Relaxed structures: P63/mmc TlInS2(10-12) on Fd-3m Si(110)

1 cell of TlInS2(10-12) on 3 of Si(110), with [1-210] along [1-10]; the film is strained by +0.0% and −0.1% in the plane and +0.2% along its normal. The learned potential PET-MAD placed the film on the substrate, for up to three pairs of terminations. DFT then relaxed up to 6 Å on each side of the interface, with the rest of the substrate held and the rest of the film rigid, and the same atoms of each slab alone.

The interface (6 H, 16 In, 32 S, 72 Si and 16 Tl atoms), relaxed in r2SCAN+rVV10:
142
Lattice="3.8403 0 0 0 16.293 0 0 0 61.44" pbc="T T F"
H 0.008 2.223 6.772
H 1.932 4.58 6.772
H 0.008 7.654 6.772
H 1.932 10.011 6.772
H 0.008 13.085 6.772
H 1.932 15.443 6.772
Si 1.927 0.02 7.987
Si 0.008 1.355 7.988
Si 1.927 5.451 7.987
Si 0.008 6.786 7.988
Si 1.927 10.882 7.987
Si 0.008 12.217 7.988
Si 0.006 2.723 9.888
Si 1.927 4.077 9.886
Si 0.006 8.154 9.888
Si 1.927 9.508 9.886
Si 0.006 13.585 9.888
Si 1.927 14.939 9.886
Si 1.922 0.004 11.802
Si 0.004 1.359 11.8
Si 1.922 5.435 11.802
Si 0.004 6.79 11.8
Si 1.922 10.866 11.802
Si 0.004 12.221 11.8
Si 0 2.716 13.715
Si 1.92 4.073 13.715
Si 0 8.146 13.715
Si 1.92 9.504 13.715
Si 0 13.578 13.715
Si 1.92 14.935 13.715
Si 1.92 0 15.635
Si 0 1.358 15.635
Si 1.92 5.431 15.635
Si 0 6.789 15.635
Si 1.92 10.862 15.635
Si 0 12.22 15.635
Si 0 2.716 17.555
Si 1.92 4.073 17.555
Si 0 8.146 17.555
Si 1.92 9.504 17.555
Si 0 13.578 17.555
Si 1.92 14.935 17.555
Si 1.92 0 19.475
Si 0 1.358 19.475
Si 1.92 5.431 19.475
Si 0 6.789 19.475
Si 1.92 10.862 19.475
Si 0 12.22 19.475
Si 0 2.716 21.396
Si 1.92 4.073 21.396
Si 0 8.146 21.396
Si 1.92 9.504 21.396
Si 0 13.578 21.396
Si 1.92 14.935 21.396
Si 1.92 0 23.316
Si 0 1.358 23.316
Si 1.92 5.431 23.316
Si 0 6.789 23.316
Si 1.92 10.862 23.316
Si 0 12.22 23.316
Si 3.839 2.704 25.241
Si 1.919 4.045 25.195
Si 3.839 8.175 25.216
Si 3.84 13.569 25.235
Si 1.919 9.531 25.291
Si 1.919 14.946 25.266
Si 1.919 5.398 27.09
Si 3.839 6.75 27.077
Si 1.919 0.035 27.2
Si 3.839 1.393 27.191
Si 3.839 12.215 27.162
Si 1.919 10.839 27.277
Si 1.919 4.095 29.017
Si 3.839 8.1 28.963
Si 3.838 13.615 29.024
Si 3.839 2.734 29.15
Si 1.918 14.988 29.128
Si 1.919 9.389 29.225
S 3.84 12.247 30.629
Tl 3.839 5.728 30.668
S 1.92 16.046 31.013
In 0.002 1.938 31.658
In 1.921 10.077 31.726
S 1.922 3.626 32.362
Tl 0.001 14.161 32.499
S 0 8.817 32.958
S 1.921 11.833 33.501
S 0.002 1.134 34.122
In 1.922 2.834 34.833
In 0.001 10.737 34.882
Tl 1.922 14.944 34.896
Tl 1.923 6.879 35.045
S 0.002 4.54 35.392
S 0.001 12.963 36.31
S 1.923 9.904 36.487
Tl 0.001 15.967 37.411
S 1.921 2.213 37.499
In 0.002 3.967 37.919
In 1.923 12.115 37.919
S 1.924 5.719 38.341
Tl 0.003 8.27 38.432
S 1.921 14.323 39.355
S 0.002 11.264 39.531
Tl 1.921 1.034 40.456
S 0.001 3.573 40.543
In 1.922 5.327 40.963
In 0.002 13.475 40.963
S 0.004 7.079 41.385
Tl 1.923 9.629 41.476
S 0.001 15.683 42.399
S 1.923 12.624 42.575
Tl 0.001 2.394 43.5
S 1.921 4.933 43.587
In 0.002 6.687 44.007
In 1.923 14.834 44.008
S 1.924 8.438 44.43
Tl 0.003 10.989 44.521
S 1.921 0.749 45.443
S 0.002 13.984 45.619
Tl 1.921 3.754 46.544
S 0.001 6.292 46.632
In 1.922 8.047 47.052
In 0.002 16.194 47.052
S 0.004 9.798 47.474
Tl 1.923 12.349 47.565
S 0.001 2.109 48.487
S 1.923 15.344 48.664
Tl 0.004 5.048 49.617
S 1.921 7.654 49.756
In 1.925 1.279 50.079
In 0.004 9.408 50.099
S 1.926 11.21 50.374
Tl 0.008 13.76 50.689
S 1.92 3.529 51.47
S 0.005 0.349 51.708
S 0.002 9.174 52.746
Tl 1.924 6.846 52.765
In 1.929 11.105 52.91
In 0.011 2.518 53.1
S 0.011 12.561 53.636
Tl 1.928 15.552 54.024
S 1.932 2.208 54.685

The strained slab of P63/mmc TlInS2(10-12) alone (16 In, 32 S and 16 Tl atoms), relaxed in r2SCAN+rVV10:
64
Lattice="3.8403 0 0 0 16.293 0 0 0 38.4" pbc="T T F"
S 0.002 9.835 7.008
Tl 0.001 12.723 7.759
S 1.921 15.689 8.058
In 1.922 9.471 8.578
In 0.001 0.863 8.758
S 1.922 2.801 8.924
Tl 0.002 5.059 8.99
S 1.922 11.631 9.989
S 0.002 8.441 10.2
Tl 1.921 14.526 11.009
S 0.001 0.756 11.302
In 1.922 2.553 11.583
In 0.002 10.686 11.606
S 0.002 4.312 11.922
Tl 1.922 6.928 12.049
S 0.001 12.907 13.021
S 1.923 9.848 13.197
Tl 0.001 15.911 14.122
S 1.921 2.157 14.209
In 0.002 3.911 14.629
In 1.923 12.059 14.629
S 1.925 5.663 15.052
Tl 0.003 8.213 15.143
S 1.922 14.267 16.065
S 0.003 11.208 16.241
Tl 1.921 0.978 17.166
S 0.001 3.516 17.253
In 1.922 5.271 17.673
In 0.003 13.418 17.674
S 0.004 7.022 18.096
Tl 1.924 9.573 18.187
S 0.001 15.626 19.109
S 1.923 12.568 19.286
Tl 0.001 2.338 20.21
S 1.921 4.876 20.298
In 0.002 6.631 20.718
In 1.923 14.778 20.718
S 1.925 8.382 21.14
Tl 0.003 10.933 21.231
S 1.922 0.693 22.154
S 0.003 13.928 22.33
Tl 1.921 3.698 23.255
S 0.001 6.236 23.342
In 1.922 7.991 23.762
In 0.003 16.138 23.762
S 0.004 9.742 24.184
Tl 1.924 12.293 24.275
S 0.001 2.053 25.198
S 1.923 15.287 25.374
Tl 0.004 4.992 26.327
S 1.921 7.598 26.466
In 1.925 1.223 26.789
In 0.005 9.351 26.81
S 1.926 11.154 27.084
Tl 0.008 13.704 27.399
S 1.92 3.473 28.18
S 0.005 0.293 28.418
Tl 1.924 6.79 29.476
S 0.002 9.118 29.456
In 1.929 11.049 29.62
In 0.012 2.462 29.81
S 0.011 12.505 30.346
Tl 1.928 15.495 30.735
S 1.933 2.152 31.395
